Relaxed structures from a DFT study of Si on N's site next to interstitial O in Si3N4 (P63/m)

They can include metastable forms and reference structures, such as a clean host or a free molecule. Learned potentials proposed many of the starting structures, and made any amorphous part.

A periodic cell (N95OSi73, charge -1), relaxed in HSE06:
169
Lattice="0 -13.1593 0 11.3963 -6.5797 0 -3.7988 6.5797 11.6104" pbc="T T T"
Si -0.196 -10.498 0.623
N 8.622 -15.336 0.731
Si 5.399 -14.687 0.726
Si 10.021 -14.314 0.723
N 5.213 -12.969 0.709
N 1.397 -11.179 0.673
N 8.974 -11.179 0.714
Si 7.387 -10.489 0.726
N 0.007 -8.777 0.69
N 4.827 -8.757 0.714
N 7.598 -8.777 0.733
Si 1.597 -8.093 0.724
Si 9.188 -8.104 0.721
Si 6.219 -7.738 0.728
N 1.383 -6.374 0.742
N 9.007 -6.386 0.704
N 1.02 -2.161 0.727
N 3.805 -2.191 0.734
Si 2.426 -1.142 0.727
N 5.173 -4.611 0.758
Si 3.59 -3.902 0.77
N 10.364 -17.561 2.026
Si 2.257 -11.613 2.131
N 3.845 -10.961 2.103
Si 7.817 -15.849 2.18
N 6.239 -15.132 2.18
N 9.951 -13.35 2.165
N 2.404 -13.349 2.171
Si 5.187 -12.022 2.159
Si 9.794 -11.627 2.17
N 6.593 -11.023 2.161
Si 4.018 -9.25 2.17
N 10.018 -8.563 2.173
N 2.456 -8.502 2.166
N 6.155 -6.806 2.184
Si 1.362 -5.414 2.184
Si 8.97 -5.441 2.161
Si 5.995 -5.083 2.201
N -0.012 -4.375 2.176
N 2.752 -4.388 2.191
N 7.586 -4.4 2.198
Si 0.218 -2.66 2.183
Si -0.124 -10.369 3.382
N 1.485 -11.01 3.499
N 0.017 -8.668 3.539
N 8.795 -6.482 3.548
N 8.634 -15.371 3.642
Si 5.389 -14.673 3.623
Si 10.002 -14.287 3.621
N 5.194 -12.962 3.605
N 8.957 -11.194 3.624
Si 7.346 -10.544 3.634
N 4.797 -8.778 3.641
N 7.554 -8.838 3.634
Si 9.138 -8.167 3.609
Si 1.62 -8.053 3.622
Si 6.2 -7.771 3.627
N 1.415 -6.334 3.639
N 5.103 -4.658 3.626
Si 3.554 -3.897 3.637
N 1.03 -2.155 3.627
N 3.812 -2.206 3.606
Si 2.451 -1.14 3.634
Si 5.046 -12.022 5.072
Si 1.916 -11.762 5.08
N 3.679 -11.003 5.079
N 6.52 -11.047 5.065
Si 3.956 -9.32 5.08
N 2.429 -8.488 5.081
N -1.425 -6.769 5.076
N 6.211 -6.797 5.084
Si 8.582 -5.638 5.081
Si 1.368 -5.392 5.087
Si 5.879 -5.084 5.091
Si -1.589 -5.039 5.068
N -0.008 -4.353 5.075
N 2.761 -4.372 5.095
N 7.436 -4.384 5.087
Si 7.784 -2.691 5.081
Si 0.203 -2.623 5.078
N -1.418 -1.992 5.079
N 6.222 -1.952 5.079
N 2.621 -0.231 5.08
O 0.342 0.522 5.079
Si -0.814 1.675 5.079
N 8.633 -15.372 6.52
N 5.194 -12.963 6.539
N 8.958 -11.193 6.512
Si 7.348 -10.543 6.493
N 4.798 -8.778 6.52
N 7.555 -8.837 6.516
Si 9.139 -8.165 6.548
Si 1.62 -8.053 6.541
Si 6.201 -7.769 6.538
Si -1.394 -7.709 6.531
N 1.419 -6.333 6.534
N 1.031 -2.155 6.529
Si 5.388 -1.514 6.534
Si 2.451 -1.139 6.526
N 0.017 -8.669 6.615
N 8.793 -6.48 6.616
N 5.102 -4.657 6.557
Si 3.553 -3.897 6.557
N 3.81 -2.205 6.565
N 1.485 -11.011 6.663
Si -0.124 -10.37 6.775
Si 5.187 -12.024 7.983
N 6.593 -11.024 7.96
Si 4.02 -9.251 7.99
N 2.457 -8.504 7.997
N -1.442 -6.773 7.986
N 6.151 -6.804 7.983
Si 1.366 -5.414 7.99
Si 5.99 -5.081 7.985
Si -1.597 -5.049 7.963
N -0.008 -4.375 7.968
N 2.754 -4.387 8.009
N 7.581 -4.398 7.979
Si 0.219 -2.66 7.973
Si 7.814 -2.689 7.984
N -1.375 -1.978 7.985
N 6.235 -1.975 7.979
N 2.405 -0.189 7.99
Si -2.43 1.141 8.002
Si 2.258 1.546 8.031
N 3.846 -10.961 8.055
N -1.034 2.178 8.131
Si 7.394 -10.488 9.383
N 4.828 -8.759 9.446
N 7.6 -8.773 9.412
Si 1.6 -8.096 9.44
Si -1.374 -7.737 9.431
Si 6.218 -7.736 9.437
N 1.397 -6.374 9.433
N -2.416 -4.595 9.41
N 5.166 -4.613 9.435
Si 3.583 -3.902 9.444
N 1.021 -2.16 9.428
N 3.801 -2.193 9.446
Si -2.207 -1.519 9.436
Si 5.395 -1.531 9.431
Si 2.426 -1.142 9.433
N 5.21 0.185 9.43
N -2.778 4.404 9.434
N 0.009 -8.779 9.462
N -2.399 0.2 9.461
N 1.397 1.978 9.49
Si -0.196 2.66 9.533
N 6.585 -10.998 10.81
Si -1.576 -5.059 10.849
Si 5.186 -12.017 10.869
N 3.813 -10.972 10.919
Si 4.021 -9.26 10.891
N 2.438 -8.553 10.888
N -1.401 -6.784 10.875
N 6.191 -6.782 10.884
Si 1.381 -5.429 10.881
Si 6.01 -5.057 10.882
N 0.011 -4.384 10.852
N 2.781 -4.409 10.889
N 7.601 -4.384 10.884
Si 0.219 -2.67 10.877
Si 7.814 -2.671 10.887
N -1.363 -1.96 10.884
N 6.227 -1.98 10.883
N 2.4 -0.205 10.896
Si -2.422 1.151 10.905
Si 2.223 1.518 10.924
N -1.018 2.163 10.956

A periodic cell (N95OSi73, charge -3), relaxed in HSE06:
169
Lattice="0 -13.1593 0 11.3963 -6.5797 0 -3.7988 6.5797 11.6104" pbc="T T T"
N 8.61 -15.406 0.685
Si 5.422 -14.662 0.721
Si 9.936 -14.305 0.695
N 5.247 -12.941 0.731
N 1.345 -11.224 0.718
N 8.98 -11.121 0.699
Si -0.229 -10.483 0.74
Si 7.386 -10.469 0.736
N -0.061 -8.759 0.721
N 7.579 -8.754 0.743
N 4.794 -8.75 0.738
Si 1.55 -8.106 0.728
Si 9.19 -8.116 0.732
Si 6.191 -7.722 0.748
N 1.454 -6.384 0.699
N 8.99 -6.393 0.716
N 5.153 -4.587 0.728
Si 3.568 -3.834 0.713
N 1.005 -2.144 0.711
N 3.834 -2.131 0.654
Si 2.424 -1.147 0.716
N 9.655 -13.362 2.08
N 2.321 -8.79 2.098
N 2.669 -4.14 2.089
N 10.383 -17.636 2.174
Si 7.845 -15.825 2.189
N 6.255 -15.118 2.164
N 2.408 -13.377 2.167
Si 5.203 -12.023 2.192
Si 2.207 -11.656 2.173
Si 9.791 -11.649 2.156
N 3.814 -11.01 2.179
N 6.594 -10.985 2.185
Si 3.958 -9.291 2.171
N 10.032 -8.571 2.173
N 6.156 -6.76 2.191
Si 8.963 -5.449 2.175
Si 6 -5.014 2.187
N 0 -4.434 2.182
N 7.608 -4.392 2.159
Si 0.243 -2.731 2.176
Si 1.425 -5.528 2.301
O 0.4 -6.859 3.08
Si 10.221 -14.255 3.531
N 8.684 -15.342 3.611
Si 5.396 -14.719 3.626
N 5.249 -12.977 3.63
N 1.365 -11.299 3.632
N 8.991 -11.159 3.633
Si -0.217 -10.598 3.65
Si 7.404 -10.484 3.634
N 4.789 -8.791 3.627
N 7.578 -8.764 3.632
Si 1.543 -8.111 3.584
Si 9.193 -8.125 3.627
Si 6.177 -7.73 3.631
N 8.988 -6.4 3.627
N 5.256 -4.431 3.626
Si 3.527 -3.964 3.626
N 3.812 -2.192 3.626
N 0.999 -2.142 3.628
Si 2.438 -1.172 3.628
N -0.011 -8.951 3.713
Si 2.972 -6.396 3.739
Si 7.859 -2.662 5.04
Si 5.207 -12.024 5.069
Si 2.218 -11.655 5.086
N 3.823 -11.014 5.077
N 6.595 -10.989 5.078
Si 3.964 -9.293 5.089
N -1.417 -6.794 5.065
N 6.183 -6.763 5.074
Si 8.954 -5.459 5.088
Si 1.543 -5.389 5.12
Si -1.547 -5.075 5.069
Si 6 -5.018 5.066
N 0.041 -4.414 5.102
N 7.609 -4.386 5.09
Si 0.248 -2.7 5.086
N -1.365 -1.99 5.084
N 6.263 -1.955 5.086
N 2.416 -0.221 5.091
N -1.014 2.071 5.107
N 2.331 -8.809 5.156
N 2.691 -4.052 5.207
N 8.628 -15.345 6.527
N 5.261 -12.936 6.535
N 1.357 -11.241 6.544
N 8.985 -11.184 6.524
Si -0.213 -10.501 6.523
Si 7.398 -10.492 6.526
N 4.811 -8.758 6.519
N 7.588 -8.775 6.525
Si 1.586 -8.121 6.53
Si 9.186 -8.117 6.526
Si -1.377 -7.732 6.501
Si 6.205 -7.729 6.513
N 8.974 -6.4 6.545
N 5.163 -4.584 6.533
Si 5.441 -1.492 6.535
Si 2.431 -1.14 6.548
N -0.016 -8.785 6.562
N 1.432 -6.382 6.604
Si 3.603 -3.805 6.584
N 1.002 -2.125 6.558
N 3.852 -2.111 6.629
Si 5.184 -11.996 7.978
N 3.797 -10.968 7.973
N 6.585 -10.98 7.982
Si 3.999 -9.252 7.968
N 2.422 -8.557 8.003
N -1.418 -6.778 7.969
N 6.166 -6.781 7.968
Si 1.393 -5.418 8.007
Si -1.583 -5.056 7.975
Si 5.999 -5.052 7.973
N 0.006 -4.376 8.006
N 2.782 -4.365 8.02
N 7.595 -4.392 7.982
Si 0.207 -2.66 7.992
Si 7.827 -2.679 7.973
N -1.387 -1.977 7.987
N 6.254 -1.958 7.993
N 2.395 -0.198 8.01
Si -2.423 1.145 7.985
Si 2.203 1.518 7.99
N -1.025 2.166 7.978
Si 7.382 -10.481 9.437
N 0.003 -8.759 9.416
N 4.818 -8.774 9.418
N 7.583 -8.764 9.426
Si 1.593 -8.087 9.437
Si -1.377 -7.724 9.419
Si 6.199 -7.73 9.418
N -2.432 -4.606 9.426
N 5.176 -4.59 9.429
Si -2.221 -1.512 9.434
Si 5.397 -1.516 9.433
N -2.388 0.209 9.435
N 5.212 0.207 9.425
N 1.364 1.974 9.435
Si -0.218 2.687 9.42
N -2.771 4.405 9.428
N 1.419 -6.361 9.466
Si 3.59 -3.891 9.459
N 1.005 -2.159 9.451
N 3.802 -2.178 9.47
Si 2.414 -1.148 9.453
Si 5.171 -12.016 10.884
N 3.782 -10.992 10.86
N 6.571 -10.993 10.882
Si 4.002 -9.283 10.864
N 2.44 -8.546 10.874
N -1.413 -6.776 10.868
N 6.142 -6.773 10.853
Si 1.379 -5.411 10.905
Si -1.604 -5.057 10.883
Si 6.014 -5.043 10.88
N -0.009 -4.382 10.898
N 2.774 -4.384 10.901
N 7.608 -4.386 10.876
Si 0.184 -2.663 10.896
Si 7.817 -2.672 10.883
N -1.406 -1.992 10.871
N 6.226 -1.968 10.88
N 2.363 -0.202 10.903
Si -2.394 1.154 10.908
Si 2.181 1.521 10.895
N -1.018 2.21 10.861

A periodic cell (N95OSi73, charge -1), relaxed in DD-r2SCAN (24.8% exact exchange):
169
Lattice="0 -13.1054 0 11.3496 -6.5527 0 -3.7832 6.5527 11.5686" pbc="T T T"
Si -0.189 -10.453 0.622
N 8.588 -15.272 0.729
Si 5.38 -14.621 0.725
Si 9.981 -14.254 0.721
N 5.195 -12.91 0.708
N 1.397 -11.132 0.671
N 8.942 -11.131 0.713
Si 7.363 -10.444 0.724
N 0.011 -8.738 0.688
N 4.808 -8.72 0.712
N 7.571 -8.738 0.731
Si 1.593 -8.054 0.722
Si 9.153 -8.066 0.719
Si 6.195 -7.706 0.726
N 8.974 -6.354 0.702
N 1.381 -6.342 0.74
N 1.017 -2.151 0.725
N 3.793 -2.18 0.732
Si 2.418 -1.137 0.726
N 5.157 -4.591 0.755
Si 3.582 -3.884 0.767
N 10.328 -17.485 2.02
Si 2.252 -11.566 2.125
N 3.833 -10.913 2.097
Si 7.785 -15.781 2.173
N 6.215 -15.066 2.173
N 2.398 -13.294 2.164
N 9.915 -13.295 2.158
Si 5.171 -11.968 2.153
Si 9.758 -11.579 2.163
N 6.572 -10.973 2.154
Si 4.002 -9.21 2.163
N 2.446 -8.464 2.159
N 9.978 -8.523 2.166
N 6.134 -6.778 2.177
Si 1.362 -5.386 2.176
Si 8.939 -5.413 2.154
Si 5.975 -5.062 2.193
N -0.009 -4.354 2.169
N 2.746 -4.366 2.183
N 7.559 -4.379 2.19
Si 0.217 -2.645 2.176
Si -0.116 -10.324 3.371
N 1.484 -10.967 3.487
N 0.021 -8.629 3.527
N 8.764 -6.448 3.537
N 8.6 -15.306 3.63
Si 5.37 -14.608 3.611
Si 9.963 -14.228 3.609
N 5.176 -12.904 3.593
N 8.926 -11.146 3.611
Si 7.323 -10.497 3.622
N 7.526 -8.797 3.622
N 4.779 -8.742 3.628
Si 9.103 -8.126 3.597
Si 1.616 -8.013 3.61
Si 6.175 -7.738 3.615
N 1.413 -6.302 3.627
N 5.088 -4.637 3.613
Si 3.546 -3.879 3.624
N 3.8 -2.194 3.594
N 1.027 -2.145 3.615
Si 2.443 -1.135 3.622
N 6.501 -10.996 5.048
Si 5.035 -11.968 5.055
Si 1.916 -11.716 5.063
N 3.672 -10.955 5.061
Si 3.94 -9.279 5.063
N 2.419 -8.451 5.064
N 6.182 -6.77 5.066
N -1.414 -6.741 5.058
Si 8.554 -5.606 5.064
Si 1.368 -5.364 5.069
Si 5.858 -5.064 5.073
Si -1.578 -5.018 5.051
N 7.408 -4.364 5.07
N -0.005 -4.331 5.057
N 2.755 -4.349 5.077
Si 7.753 -2.677 5.064
Si 0.203 -2.608 5.061
N -1.412 -1.979 5.061
N 6.198 -1.94 5.061
N 2.611 -0.232 5.062
O 0.342 0.521 5.061
Si -0.802 1.672 5.061
N 8.599 -15.307 6.498
N 5.176 -12.905 6.516
N 8.928 -11.146 6.489
Si 7.325 -10.496 6.471
N 7.527 -8.796 6.494
N 4.779 -8.742 6.498
Si 9.104 -8.124 6.525
Si 1.616 -8.013 6.518
Si -1.386 -7.677 6.509
Si 6.175 -7.737 6.515
N 1.417 -6.302 6.511
N 5.087 -4.636 6.534
Si 3.545 -3.878 6.534
N 3.799 -2.194 6.543
N 1.028 -2.144 6.506
Si 5.369 -1.503 6.512
Si 2.443 -1.134 6.503
N 1.484 -10.969 6.639
N 0.021 -8.63 6.591
N 8.761 -6.446 6.591
Si -0.116 -10.324 6.751
N 6.571 -10.974 7.933
Si -1.586 -5.028 7.935
N -0.005 -4.354 7.94
Si 0.219 -2.645 7.944
Si 5.171 -11.969 7.955
N 3.834 -10.914 8.027
Si 4.004 -9.211 7.962
N 2.447 -8.466 7.968
N 6.13 -6.775 7.955
N -1.432 -6.745 7.958
Si 1.366 -5.386 7.962
Si 5.969 -5.06 7.957
N 2.749 -4.364 7.98
N 7.554 -4.377 7.952
Si 7.783 -2.675 7.956
N -1.369 -1.965 7.956
N 6.211 -1.963 7.951
N 2.399 -0.189 7.962
Si -2.415 1.142 7.974
Si 2.253 1.539 8.002
N -1.023 2.173 8.102
Si 7.37 -10.443 9.351
N 0.013 -8.74 9.429
N 4.81 -8.721 9.413
N 7.572 -8.735 9.379
Si 1.596 -8.057 9.406
Si -1.367 -7.704 9.398
Si 6.194 -7.704 9.403
N 1.395 -6.343 9.399
N -2.4 -4.575 9.377
N 5.151 -4.593 9.402
Si 3.575 -3.884 9.41
N 1.018 -2.15 9.394
N 3.789 -2.181 9.413
Si -2.195 -1.507 9.402
Si 5.375 -1.519 9.398
Si 2.417 -1.137 9.4
N -2.386 0.205 9.428
N 5.193 0.19 9.397
N -2.765 4.387 9.4
N 1.397 1.971 9.456
Si -0.189 2.651 9.499
Si 5.17 -11.963 10.831
N 6.563 -10.949 10.773
N 2.429 -8.514 10.849
N -1.392 -6.756 10.837
N 6.169 -6.754 10.845
Si 1.381 -5.402 10.843
Si -1.565 -5.038 10.811
Si 5.99 -5.037 10.843
N 0.015 -4.363 10.814
N 7.573 -4.363 10.846
Si 0.218 -2.656 10.838
Si 7.783 -2.656 10.849
N 6.203 -1.968 10.845
N -1.357 -1.948 10.845
N 3.801 -10.924 10.879
Si 4.005 -9.218 10.853
N 2.776 -4.387 10.85
N 2.394 -0.204 10.857
Si -2.407 1.151 10.866
Si 2.219 1.512 10.885
N -1.009 2.159 10.916

A periodic cell (N95OSi73, charge -3), relaxed in DD-r2SCAN (24.8% exact exchange):
169
Lattice="0 -13.1054 0 11.3496 -6.5527 0 -3.7832 6.5527 11.5686" pbc="T T T"
N 8.569 -15.344 0.682
Si 5.395 -14.6 0.718
Si 9.89 -14.248 0.692
N 5.222 -12.886 0.727
N 1.339 -11.178 0.715
N 8.941 -11.077 0.696
Si -0.229 -10.441 0.737
Si 7.355 -10.426 0.733
N -0.064 -8.723 0.719
N 4.768 -8.716 0.735
N 7.544 -8.718 0.74
Si 1.54 -8.072 0.725
Si 9.147 -8.079 0.729
Si 6.16 -7.692 0.746
N 1.445 -6.356 0.696
N 8.95 -6.364 0.713
N 5.13 -4.571 0.726
Si 3.551 -3.819 0.711
N 0.996 -2.137 0.709
N 3.814 -2.123 0.652
Si 2.409 -1.145 0.713
N 9.614 -13.309 2.071
Si 9.747 -11.603 2.148
N 2.308 -8.752 2.09
N 2.657 -4.121 2.081
N 10.339 -17.562 2.166
Si 7.807 -15.76 2.18
N 6.224 -15.056 2.156
N 2.395 -13.326 2.159
Si 5.18 -11.972 2.184
Si 2.196 -11.614 2.165
N 3.794 -10.967 2.171
N 6.565 -10.939 2.177
Si 3.936 -9.254 2.163
N 9.984 -8.534 2.165
N 6.128 -6.736 2.183
Si 8.924 -5.425 2.167
Si 5.973 -4.996 2.18
N -0.005 -4.415 2.175
N 7.573 -4.374 2.151
Si 0.235 -2.718 2.168
Si 1.415 -5.504 2.292
O 0.397 -6.832 3.063
Si 10.177 -14.198 3.517
N 8.643 -15.28 3.597
Si 5.37 -14.656 3.613
N 5.224 -12.921 3.617
N 1.358 -11.254 3.619
N 8.952 -11.116 3.62
Si -0.217 -10.555 3.637
Si 7.372 -10.442 3.621
N 4.766 -8.759 3.614
N 7.544 -8.729 3.618
Si 1.532 -8.076 3.57
Si 9.151 -8.088 3.613
Si 6.147 -7.701 3.618
N 8.948 -6.371 3.614
N 5.233 -4.416 3.613
Si 3.51 -3.949 3.613
N 3.794 -2.183 3.613
N 0.989 -2.136 3.615
Si 2.423 -1.171 3.615
N -0.015 -8.915 3.699
Si 2.953 -6.366 3.729
N -1.41 -6.768 5.046
Si 5.974 -4.999 5.047
Si 7.822 -2.65 5.022
Si 5.184 -11.973 5.051
Si 2.206 -11.613 5.068
N 3.803 -10.97 5.059
N 6.566 -10.943 5.06
Si 3.942 -9.257 5.07
N 2.317 -8.771 5.138
N 6.156 -6.738 5.055
Si 1.537 -5.36 5.105
Si 8.916 -5.434 5.07
Si -1.543 -5.056 5.05
N 0.037 -4.395 5.083
N 7.575 -4.368 5.071
Si 0.239 -2.687 5.067
N -1.366 -1.98 5.066
N 6.232 -1.946 5.067
N 2.403 -0.224 5.073
N -1.01 2.064 5.089
N 2.68 -4.032 5.191
N 8.587 -15.283 6.503
N 5.236 -12.881 6.511
N 1.351 -11.196 6.52
N 8.947 -11.14 6.5
Si -0.212 -10.459 6.5
Si 7.367 -10.45 6.502
N -0.019 -8.75 6.538
N 4.786 -8.725 6.495
N 7.553 -8.739 6.502
Si 1.575 -8.086 6.506
Si 9.144 -8.08 6.503
Si -1.375 -7.703 6.478
Si 6.174 -7.699 6.489
N 8.934 -6.371 6.522
N 5.141 -4.566 6.509
N 0.992 -2.118 6.535
Si 5.415 -1.483 6.512
Si 2.416 -1.137 6.525
N 1.422 -6.354 6.581
Si 3.588 -3.789 6.561
N 3.833 -2.102 6.606
Si 5.161 -11.945 7.949
N 3.778 -10.924 7.944
Si 3.976 -9.214 7.939
N -1.415 -6.753 7.94
N 6.138 -6.756 7.939
Si -1.579 -5.038 7.946
Si 5.972 -5.034 7.944
Si 7.789 -2.667 7.944
N -1.022 2.158 7.949
N 6.557 -10.933 7.953
N 2.407 -8.521 7.974
Si 1.386 -5.393 7.978
N 0.002 -4.358 7.977
N 7.561 -4.374 7.953
N 2.77 -4.346 7.992
Si 0.2 -2.649 7.963
N -1.387 -1.967 7.958
N 6.223 -1.949 7.965
N 2.382 -0.2 7.982
Si -2.415 1.142 7.956
Si 2.191 1.509 7.961
Si 7.351 -10.438 9.403
N 0 -8.723 9.382
N 4.792 -8.739 9.383
N 7.548 -8.729 9.392
Si 1.582 -8.052 9.403
Si -1.376 -7.695 9.384
Si 6.169 -7.7 9.383
N 1.41 -6.333 9.431
N -2.423 -4.588 9.392
N 5.153 -4.573 9.394
Si 3.575 -3.876 9.425
N 0.996 -2.151 9.417
N 3.783 -2.169 9.436
Si -2.216 -1.504 9.4
Si 5.37 -1.507 9.399
Si 2.399 -1.146 9.42
N -2.382 0.21 9.401
N 5.187 0.208 9.391
N 1.358 1.965 9.401
Si -0.218 2.675 9.387
N -2.766 4.386 9.393
Si 5.148 -11.964 10.844
N 3.762 -10.947 10.821
N 6.543 -10.946 10.843
Si 3.979 -9.245 10.825
N 2.424 -8.511 10.835
N -1.41 -6.751 10.828
N 6.114 -6.748 10.813
Si -1.6 -5.04 10.844
Si 5.987 -5.024 10.841
N 7.573 -4.368 10.837
Si 7.779 -2.66 10.843
N -1.406 -1.984 10.831
N 6.195 -1.959 10.841
N -1.015 2.202 10.822
Si 1.372 -5.387 10.865
N -0.012 -4.364 10.859
N 2.761 -4.365 10.861
Si 0.177 -2.653 10.857
N 2.35 -0.204 10.864
Si -2.386 1.152 10.869
Si 2.169 1.512 10.856

A periodic cell (N95OSi73, charge -1), relaxed in r2SCAN:
169
Lattice="0 -13.173 0 11.4081 -6.5865 0 -3.8027 6.5865 11.6245" pbc="T T T"
Si -0.19 -10.507 0.626
N 8.632 -15.351 0.733
Si 5.407 -14.696 0.728
Si 10.033 -14.328 0.724
N 5.223 -12.977 0.711
N 1.404 -11.189 0.674
N 8.988 -11.189 0.716
Si 7.401 -10.498 0.727
N 0.011 -8.783 0.691
N 4.833 -8.765 0.716
N 7.61 -8.783 0.735
Si 1.601 -8.096 0.726
Si 9.2 -8.107 0.723
Si 6.227 -7.746 0.73
N 1.389 -6.375 0.744
N 9.021 -6.387 0.706
N 1.022 -2.162 0.728
N 3.812 -2.191 0.735
Si 2.43 -1.143 0.729
N 5.183 -4.615 0.759
Si 3.6 -3.904 0.771
N 10.381 -17.575 2.03
Si 2.264 -11.625 2.135
N 3.852 -10.97 2.108
Si 7.825 -15.862 2.183
N 6.247 -15.143 2.183
N 2.409 -13.362 2.174
N 9.965 -13.364 2.168
Si 5.198 -12.029 2.163
Si 9.808 -11.639 2.173
N 6.606 -11.03 2.164
Si 4.023 -9.258 2.173
N 10.03 -8.567 2.177
N 2.46 -8.507 2.169
N 6.165 -6.812 2.188
Si 1.369 -5.414 2.187
Si 8.985 -5.441 2.165
Si 6.006 -5.088 2.204
N -0.009 -4.376 2.18
N 2.76 -4.389 2.194
N 7.598 -4.401 2.201
Si 0.218 -2.659 2.187
Si -0.118 -10.378 3.39
N 1.492 -11.022 3.504
N 0.021 -8.674 3.545
N 8.644 -15.385 3.647
Si 5.398 -14.683 3.628
Si 10.014 -14.302 3.627
N 5.204 -12.971 3.61
N 8.972 -11.204 3.629
Si 7.362 -10.551 3.639
N 4.803 -8.787 3.645
N 7.565 -8.842 3.639
Si 9.15 -8.167 3.615
Si 1.624 -8.055 3.628
Si 6.206 -7.778 3.633
N 8.81 -6.481 3.554
N 1.421 -6.335 3.644
N 5.114 -4.661 3.631
Si 3.564 -3.899 3.641
N 1.033 -2.156 3.633
N 3.819 -2.205 3.612
Si 2.455 -1.141 3.639
Si 5.062 -12.029 5.079
Si 1.926 -11.775 5.087
N 6.535 -11.054 5.072
N 3.691 -11.012 5.086
Si 3.961 -9.327 5.087
N 2.433 -8.495 5.088
N -1.422 -6.775 5.083
N 6.211 -6.806 5.09
Si 8.601 -5.631 5.088
Si 1.375 -5.392 5.093
Si 5.888 -5.09 5.098
Si -1.586 -5.045 5.076
N -0.005 -4.354 5.082
N 2.769 -4.372 5.102
N 7.446 -4.386 5.094
Si 7.793 -2.691 5.088
Si 0.203 -2.622 5.085
N -1.418 -1.989 5.086
N 6.231 -1.949 5.086
N 2.625 -0.233 5.087
O 0.341 0.518 5.086
Si -0.808 1.682 5.086
N 8.643 -15.385 6.529
N 5.204 -12.972 6.547
N 8.973 -11.203 6.521
Si 7.363 -10.55 6.502
N 4.804 -8.787 6.53
N 7.566 -8.841 6.525
Si 1.625 -8.055 6.55
Si 6.206 -7.777 6.547
Si -1.393 -7.716 6.54
N 1.425 -6.335 6.542
N 1.033 -2.155 6.537
Si 5.397 -1.511 6.543
Si 2.455 -1.14 6.535
N 0.021 -8.675 6.622
Si 9.151 -8.166 6.556
N 8.807 -6.479 6.623
N 5.112 -4.66 6.566
Si 3.563 -3.898 6.565
N 3.818 -2.205 6.574
N 1.492 -11.024 6.671
Si -0.118 -10.379 6.781
Si 5.198 -12.031 7.994
N 6.605 -11.031 7.971
Si 4.024 -9.259 8.001
N 2.461 -8.509 8.007
N -1.44 -6.779 7.997
N 6.161 -6.81 7.994
Si 1.374 -5.414 8.001
Si -1.594 -5.054 7.973
Si 6 -5.086 7.995
N -0.005 -4.377 7.979
N 2.763 -4.388 8.019
N 7.593 -4.4 7.99
Si 0.22 -2.659 7.983
Si 7.823 -2.688 7.994
N -1.375 -1.975 7.995
N 6.244 -1.973 7.99
N 2.41 -0.189 8
Si -2.427 1.148 8.013
Si 2.264 1.547 8.041
N 3.854 -10.971 8.065
N -1.029 2.184 8.141
Si 7.408 -10.497 9.396
N 7.612 -8.779 9.425
Si -1.374 -7.744 9.443
Si 6.226 -7.744 9.449
N 1.402 -6.376 9.445
N -2.413 -4.598 9.422
N 5.177 -4.616 9.447
N 1.024 -2.161 9.44
Si -2.206 -1.514 9.448
Si 5.403 -1.527 9.444
Si 2.429 -1.142 9.445
N 5.22 0.19 9.442
N -2.779 4.41 9.446
N 0.013 -8.785 9.474
N 4.835 -8.766 9.459
Si 1.605 -8.099 9.452
Si 3.593 -3.904 9.456
N 3.808 -2.192 9.458
N -2.398 0.206 9.474
N 1.404 1.981 9.502
Si -0.19 2.665 9.544
N 6.597 -11.006 10.825
Si 5.197 -12.024 10.883
N 3.82 -10.981 10.932
Si 4.026 -9.266 10.905
N 2.443 -8.557 10.902
N -1.4 -6.79 10.889
N 6.2 -6.788 10.898
Si 1.388 -5.43 10.895
Si -1.573 -5.064 10.864
Si 6.021 -5.063 10.896
N 0.015 -4.386 10.867
N 2.79 -4.41 10.903
N 7.612 -4.386 10.898
Si 0.22 -2.669 10.891
Si 7.823 -2.67 10.901
N -1.363 -1.958 10.898
N 6.236 -1.978 10.897
N 2.406 -0.204 10.91
Si -2.419 1.157 10.919
Si 2.23 1.519 10.938
N -1.014 2.169 10.969
